Relaxed structures: F-43m GaAs(100) on I4/mmm K2MgH4(001)

2 cells of GaAs(100) on 2 of K2MgH4(001), with [001] along [1-10]; the film is strained by −0.2% and −0.2% in the plane and +0.2% along its normal. The learned potential PET-MAD placed the film on the substrate, for up to three pairs of terminations. DFT then relaxed up to 6 Å on each side of the interface, with the rest of the substrate held and the rest of the film rigid, and the same atoms of each slab alone.

The interface (16 As, 16 Ga, 24 H, 12 K and 6 Mg atoms), relaxed in r2SCAN+rVV10:
74
Lattice="3.9862 3.9862 0 -3.9862 3.9862 0 0 0 53.76" pbc="T T F"
H -0.007 3.982 6.692
H 3.979 3.982 6.692
K -1.996 5.974 6.728
K 1.99 5.974 6.728
H 0.003 1.993 8.686
H -1.995 3.99 8.682
Mg -0.001 3.986 8.667
H 1.991 3.99 8.682
Mg 3.985 3.986 8.667
H 0.003 5.979 8.686
K 1.987 1.989 10.603
K 1.987 5.975 10.603
H -0.003 3.985 10.67
H 3.983 3.985 10.67
K 0 0 13.422
H -1.993 1.993 13.372
H 1.993 1.993 13.372
K 0 3.986 13.422
Mg -1.993 1.993 15.371
H 0 1.993 15.371
Mg 1.993 1.993 15.371
H -1.993 3.986 15.371
H 1.993 3.986 15.371
H 0 5.979 15.371
K 0 0 17.32
K 0 3.986 17.32
H -1.993 1.993 17.37
H 1.993 1.993 17.37
H -0.006 3.978 19.999
K -1.999 5.971 20.141
K 1.986 5.971 20.142
H -0.007 7.964 20.117
Mg -0.007 3.977 21.929
H -0.007 2.038 22.073
H -1.943 3.977 22.087
H 1.93 3.977 22.087
H -0.007 5.915 22.074
Mg -0.007 7.964 22.105
H -0.007 7.963 23.929
K -1.998 5.968 24.182
K 1.984 5.969 24.182
H -0.008 3.972 24.527
Ga -0.005 3.97 26.297
As -0.004 1.725 26.983
As -0.004 6.214 26.985
Ga -1.997 5.962 28.473
Ga 1.99 5.962 28.473
As -1.991 3.969 29.89
As 1.983 3.969 29.89
Ga -0.004 3.968 31.303
Ga -0.004 7.954 31.294
As -0.004 1.975 32.713
As -0.003 5.961 32.713
Ga -1.997 5.961 34.128
Ga 1.99 5.961 34.128
As -1.997 3.968 35.543
As 1.99 3.968 35.543
Ga -0.003 3.968 36.958
Ga -0.004 7.954 36.958
As -0.004 1.975 38.373
As -0.003 5.961 38.373
Ga -1.997 5.961 39.788
Ga 1.99 5.961 39.788
As -1.997 3.968 41.203
As 1.99 3.968 41.203
Ga -0.003 3.968 42.618
Ga -0.004 7.954 42.618
As -0.003 1.972 44.025
As -0.003 5.963 44.024
Ga -1.996 5.963 45.473
Ga 1.989 5.961 45.473
As -1.703 3.968 46.983
As 1.699 3.97 46.981
Ga -0.002 7.956 47.082

The strained slab of F-43m GaAs(100) alone (16 As and 16 Ga atoms), relaxed in r2SCAN+rVV10:
32
Lattice="3.9862 3.9862 0 -3.9862 3.9862 0 0 0 33.6" pbc="T T F"
Ga -0.005 3.966 6.631
As -0.004 1.683 6.77
As -0.004 6.249 6.769
Ga -1.997 5.959 8.289
Ga 1.988 5.958 8.289
As -1.996 3.965 9.726
As 1.987 3.966 9.726
Ga -0.005 3.966 11.14
Ga -0.004 7.952 11.137
As -0.006 1.973 12.553
As -0.006 5.959 12.553
Ga -1.999 5.959 13.968
Ga 1.988 5.959 13.968
As -1.999 3.966 15.383
As 1.987 3.966 15.383
Ga -0.006 3.966 16.798
Ga -0.006 7.952 16.798
As -0.006 1.973 18.213
As -0.006 5.959 18.213
Ga -1.999 5.959 19.628
Ga 1.988 5.959 19.628
As -1.999 3.966 21.043
As 1.987 3.966 21.043
Ga -0.006 3.966 22.458
Ga -0.006 7.952 22.458
As -0.005 1.97 23.865
As -0.005 5.961 23.864
Ga -1.998 5.961 25.313
Ga 1.987 5.959 25.313
As -1.705 3.966 26.823
As 1.696 3.968 26.821
Ga -0.004 7.954 26.922

The interface (16 As, 16 Ga, 24 H, 12 K and 6 Mg atoms), relaxed in r2SCAN+rVV10:
74
Lattice="3.9862 3.9862 0 -3.9862 3.9862 0 0 0 56" pbc="T T F"
H -0.007 3.982 6.846
H 3.979 3.982 6.846
K -1.996 5.974 6.882
K 1.99 5.974 6.882
H 0.003 1.993 8.84
H -1.995 3.99 8.836
Mg -0.001 3.986 8.82
H 1.991 3.99 8.836
Mg 3.985 3.986 8.82
H 0.003 5.979 8.84
K 1.987 1.989 10.757
H -0.003 3.985 10.824
H 3.983 3.985 10.824
K 1.987 5.975 10.757
H -1.993 1.993 13.526
H 1.993 1.993 13.526
K 0 0 13.576
K 0 3.986 13.576
Mg -1.993 1.993 15.525
H 0 1.993 15.525
Mg 1.993 1.993 15.525
H -1.993 3.986 15.525
H 1.993 3.986 15.525
H 0 5.979 15.525
K 0 0 17.474
H -1.993 1.993 17.524
H 1.993 1.993 17.524
K 0 3.986 17.474
H 0.011 4.011 20.143
K -1.971 2.019 20.316
K 2.011 2.014 20.315
H -3.957 4.009 20.294
Mg 0.03 4.016 22.06
H 1.957 4.012 22.229
Mg 0.013 0.02 22.297
H 0.026 2.083 22.259
H -1.906 4.013 22.278
H 0.025 5.944 22.255
H -0.014 0.025 24.125
K 1.998 2.007 24.429
K -1.915 2.056 24.442
As 0.06 4.057 26.152
H 0.052 5.59 26.154
Ga -2.468 4.044 27.322
Ga 1.68 4.033 27.945
As -1.935 2.164 28.991
As -1.931 5.914 29.002
Ga 0.055 2.051 30.441
Ga 0.058 6.052 30.443
As 0.046 0.066 31.867
As 0.048 4.05 31.852
Ga -1.945 4.051 33.274
Ga 2.041 4.051 33.274
As -1.945 2.058 34.689
As 2.041 2.058 34.689
Ga 0.048 2.058 36.104
Ga 0.048 6.045 36.104
As 0.048 0.065 37.52
As 0.048 4.051 37.52
Ga -1.945 4.051 38.935
Ga 2.041 4.051 38.935
As -1.945 2.058 40.35
As 2.041 2.058 40.35
Ga 0.048 2.058 41.765
Ga 0.048 6.045 41.765
As 0.048 0.065 43.18
As 0.048 4.051 43.18
Ga -1.925 4.054 44.595
Ga 2.019 4.055 44.6
As -1.952 2.063 46.035
As 2.037 2.059 46.032
Ga 0.044 1.564 47.358
Ga 0.042 6.54 47.364
As 0.011 0.07 49.149

The strained slab of F-43m GaAs(100) alone (16 As and 16 Ga atoms), relaxed in r2SCAN+rVV10:
32
Lattice="3.9862 3.9862 0 -3.9862 3.9862 0 0 0 38.4" pbc="T T F"
As 0.049 4.022 7.566
Ga -1.431 4.065 9.354
Ga 1.527 4.065 9.356
As -1.95 2.072 10.694
As 2.045 2.071 10.694
Ga 0.047 2.051 12.127
Ga 0.047 6.075 12.135
As 0.046 4.061 13.538
As 0.046 0.079 13.555
Ga -1.948 4.064 14.958
Ga 2.038 4.064 14.958
As -1.948 2.071 16.373
As 2.038 2.071 16.373
Ga 0.045 2.071 17.788
Ga 0.045 6.058 17.788
As 0.045 0.078 19.203
As 0.045 4.064 19.203
Ga -1.948 4.064 20.618
Ga 2.038 4.064 20.618
As -1.948 2.071 22.033
As 2.038 2.071 22.033
Ga 0.045 2.071 23.448
Ga 0.045 6.058 23.448
As 0.045 0.078 24.863
As 0.045 4.064 24.863
Ga -1.927 4.067 26.278
Ga 2.017 4.068 26.283
As -1.954 2.076 27.718
As 2.035 2.072 27.716
Ga 0.041 1.577 29.042
Ga 0.04 6.553 29.048
As 0.009 0.083 30.832
